Relaxed surfaces of VGaRu2 (Fm-3m)

Miller indices refer to the conventional cell with roughly a = 6.0 Å. A slab's termination, or an adsorbate's site, needn't be the most stable one. Unless it was free, the lattice is the bulk crystal's, which may come from another functional.

A (110) slab (7 Ga, 14 Ru and 7 V atoms), relaxed in r2SCAN:
28
Lattice="4.2239 0 0 0 5.9735 0 0 0 27.2316" pbc="T T F"
Ga 0 2.987 7.024
V 0 0 7.437
Ru 2.112 1.528 7.374
Ru 2.112 4.446 7.374
V 2.112 2.987 9.316
Ga 2.112 0 9.412
Ru 0 1.507 9.381
Ru 0 4.466 9.381
V 0 0 11.496
Ru 2.112 1.493 11.511
Ga 0 2.987 11.516
Ru 2.112 4.481 11.511
Ga 2.112 0 13.616
Ru 0 1.49 13.616
V 2.112 2.987 13.616
Ru 0 4.483 13.616
V 0 0 15.736
Ru 2.112 1.493 15.721
Ga 0 2.987 15.716
Ru 2.112 4.481 15.721
Ga 2.112 0 17.82
Ru 0 1.507 17.851
V 2.112 2.987 17.916
Ru 0 4.466 17.851
V 0 0 19.794
Ru 2.112 1.528 19.858
Ru 2.112 4.446 19.858
Ga 0 2.987 20.207

A (331) slab (16 Ga, 32 Ru and 16 V atoms), relaxed in r2SCAN:
64
Lattice="4.2239 0 0 0 18.4115 0 0 0 25.5233" pbc="T T F"
Ga 0 15.29 7.621
V 0 18.107 7.561
Ga 2.112 6.101 7.768
Ru 2.112 16.791 7.824
Ru 0 7.482 7.857
Ru 0 4.764 8.366
Ru 2.112 14.112 8.437
V 2.112 3.42 8.78
V 0 12.687 8.822
Ru 0 1.907 8.98
Ga 2.112 0.581 9.076
Ru 2.112 11.179 9.095
Ga 0 9.729 9.165
Ru 2.112 8.246 9.681
Ru 0 17.401 9.698
V 0 6.847 9.94
V 2.112 15.954 10.083
Ru 2.112 5.311 10.352
Ru 0 14.552 10.404
Ga 0 3.876 10.713
Ga 2.112 13.086 10.767
Ru 2.112 2.388 10.996
Ru 0 11.637 11.065
V 2.112 10.125 11.31
V 0 0.947 11.357
Ru 0 8.751 11.718
Ru 2.112 17.942 11.703
Ga 2.112 7.288 12.045
Ga 0 16.482 12.134
Ru 0 5.812 12.411
Ru 2.112 15.04 12.472
V 2.112 4.397 12.719
V 0 13.529 12.804
Ru 0 2.887 13.052
Ru 2.112 12.115 13.113
Ga 2.112 1.445 13.39
Ga 0 10.639 13.479
Ru 2.112 9.176 13.806
Ru 0 18.397 13.821
V 0 7.802 14.213
V 2.112 16.98 14.167
Ru 2.112 6.29 14.458
Ru 0 15.539 14.527
Ga 0 4.841 14.756
Ga 2.112 14.051 14.811
Ru 2.112 3.375 15.12
Ru 0 12.616 15.172
V 0 1.973 15.441
V 2.112 11.08 15.584
Ru 2.112 0.526 15.825
Ru 0 9.681 15.843
Ru 0 6.748 16.428
Ga 2.112 8.198 16.359
Ga 0 17.346 16.447
Ru 2.112 16.019 16.544
V 2.112 5.24 16.701
V 0 14.507 16.743
Ru 0 3.815 17.086
Ru 2.112 13.163 17.158
Ru 0 1.136 17.699
Ru 2.112 10.445 17.667
Ga 0 11.826 17.755
Ga 2.112 2.637 17.902
V 2.112 18.231 17.962

A (111) slab (10 Ga, 20 Ru and 10 V atoms), relaxed in r2SCAN with the first 22 atoms held:
40
Lattice="4.2239 0 0 0 7.316 0 0 0 31.8039" pbc="T T F"
V 0 2.439 11.591
V 2.112 6.097 11.591
Ru 2.112 1.219 12.453
Ru 0 4.877 12.453
Ga 0 0 13.315
Ga 2.112 3.658 13.315
Ru 0 2.439 14.178
Ru 2.112 6.097 14.178
V 2.112 1.219 15.04
V 0 4.877 15.04
Ru 0 0 15.902
Ru 2.112 3.658 15.902
Ga 0 2.439 16.764
Ga 2.112 6.097 16.764
Ru 2.112 1.219 17.626
Ru 0 4.877 17.626
V 0 0 18.489
V 2.112 3.658 18.489
Ru 0 2.439 19.351
Ru 2.112 6.097 19.351
Ga 2.112 1.219 20.213
Ga 0 4.877 20.213
Ru 0 4.681 7.426
V 0 0.043 8.346
V 2.112 3.79 8.312
Ru 0 2.426 8.99
Ru 2.112 6.132 8.951
Ga 2.112 1.262 9.655
Ga 0 4.882 9.9
Ru 0 0.017 10.703
Ru 2.112 3.645 10.749
Ru 2.112 3.66 21.038
Ru 0 7.315 21.02
V 0 2.392 21.943
V 2.112 6.157 22.032
Ru 0 4.9 22.741
Ru 2.112 1.223 22.777
Ga 0 7.24 23.67
Ga 2.112 3.859 23.756
Ru 0 2.436 24.143

A (311) slab (14 Ga, 28 Ru and 14 V atoms), relaxed in r2SCAN:
56
Lattice="7.316 0 0 2.4387 8.0881 0 0 0 27.1675" pbc="T T F"
Ga 2.502 3.694 7.324
Ru 6.562 0.232 7.945
Ru 7.422 4.354 7.911
V 3.587 1.104 8.389
V 4.917 5.097 8.36
Ru 1.301 1.816 8.636
Ru 2.496 5.884 8.667
Ga 6.068 2.542 8.909
Ga 7.263 6.654 8.857
Ru 3.695 3.297 9.544
Ru 4.876 7.348 9.484
V 8.541 4.068 9.879
V 0.005 0.003 10.018
Ru 4.871 0.732 10.403
Ru 6.077 4.788 10.423
Ga 2.401 1.475 10.911
Ga 3.623 5.527 10.914
Ru 7.277 2.218 11.332
Ru 8.495 6.265 11.322
V 4.897 2.945 11.796
V 6.107 6.969 11.754
Ru 2.434 3.676 12.239
Ru 3.668 7.717 12.265
Ga 6.105 0.367 12.693
Ga 7.32 4.411 12.68
Ru 3.664 1.097 13.12
Ru 4.882 5.148 13.137
V 1.219 1.838 13.584
V 2.439 5.882 13.584
Ru 6.091 2.579 14.048
Ru 7.311 6.617 14.031
Ga 3.649 3.309 14.475
Ga 4.873 7.354 14.487
Ru 0.005 0.001 14.928
Ru 8.526 4.047 14.903
V 4.858 0.731 15.371
V 6.086 4.795 15.414
Ru 2.478 1.459 15.836
Ru 3.698 5.5 15.845
Ga 7.353 2.201 16.256
Ga 8.57 6.238 16.253
Ru 6.116 6.977 16.744
Ru 4.884 2.945 16.765
V 2.433 3.674 17.15
V 3.652 7.696 17.288
Ru 6.059 0.38 17.623
Ru 7.318 4.417 17.684
Ga 3.686 1.135 18.259
Ga 4.93 5.111 18.31
Ru 1.138 1.861 18.532
Ru 2.381 5.88 18.501
V 6.167 2.573 18.779
V 7.276 6.667 18.807
Ru 3.192 3.444 19.223
Ru 4.772 7.411 19.256
Ga 9.691 8.071 19.843
